Triclinic RaI3Br from first principles

RaI3Br was built from RaI4 (P-1; itself a constructed crystal) by replacing 25% of the I by Br in an ordered pattern.

The geometry is from r2SCAN (VASP, 450 eV cutoff). Single-point runs followed with the hybrid HSE06 (VASP). Values from PBEsol (VASP) follow a separate relaxation.

Computing times, on virtual CPUs of a shared Intel Xeon server
Method | k-points | One run
r2SCAN (VASP) | 5×3×3 | 5.1 min on 6 CPUs
PBEsol (VASP) | 5×3×3 | 4.3 min on 2 CPUs
SCAN+rVV10 (VASP) | 5×3×3 | 6.3 min on 4 CPUs
MS2 (VASP) | 5×3×3 | 32 min on 2 CPUs
r2SCANh (VASP) | 3×2×2 | 3.3 min on 16 CPUs
HSE06 (VASP) | 3×2×2 | 3.9 min on 16 CPUs
One run is the wall time to compute the 10-atom cell from scratch, at fixed geometry with those k-points, plus any analysis of its bands, orbitals and charges, which differs between methods. Semilocal runs correct the energies, forces and stresses of HSE06 (VASP) for a coarse k-mesh, and a single run's time leaves them out.

Spin-orbit coupling is left out of the properties listed below, though the crystal holds I and Ra. The formation energy's elemental references include the Br2 molecule and the I2 molecule. The HSE06 k-mesh is coarse, which can put its gap about 0.05 eV off.

The crystal is triclinic (P1). Its primitive cell in extended XYZ format, in Å:
10
Lattice="6.0677 0.0432 -0.2188 -0.4149 8.4951 0.0939 -1.1626 -3.3452 8.813" pbc="T T T"
Br -0.646 3.727 8.634
Br 0.88 -1.863 5.789
I 5.251 1.769 -0.04
I 0.871 3.74 3.292
I 3.511 1.347 5.608
I 3.634 6.862 2.634
I 1.4 2.48 7.285
I 3.02 2.766 1.494
Ra 1.028 0.04 3.027
Ra 3.501 5.098 5.717

At 0 K, the machine-learned potential PET-MAD-S 1.6 finds a vibration that is very soft or unstable.

Property | r2SCAN | HSE06 | PBEsol
Band gap (eV) | 1.90 | 2.56 | 1.63
Formation energy (eV/atom) | −1.484 | n/a | −1.361
Volume per atom (Å³) | 45.39 | n/a | 42.45
Harmonic-mean electron mass (m_e) | 1.361 | n/a | 1.039
Harmonic-mean hole mass (m_e) | 2.07 | n/a | 2.21

In r2SCAN the gap is indirect; the valence edge is mainly I p; the conduction edge is mainly I p.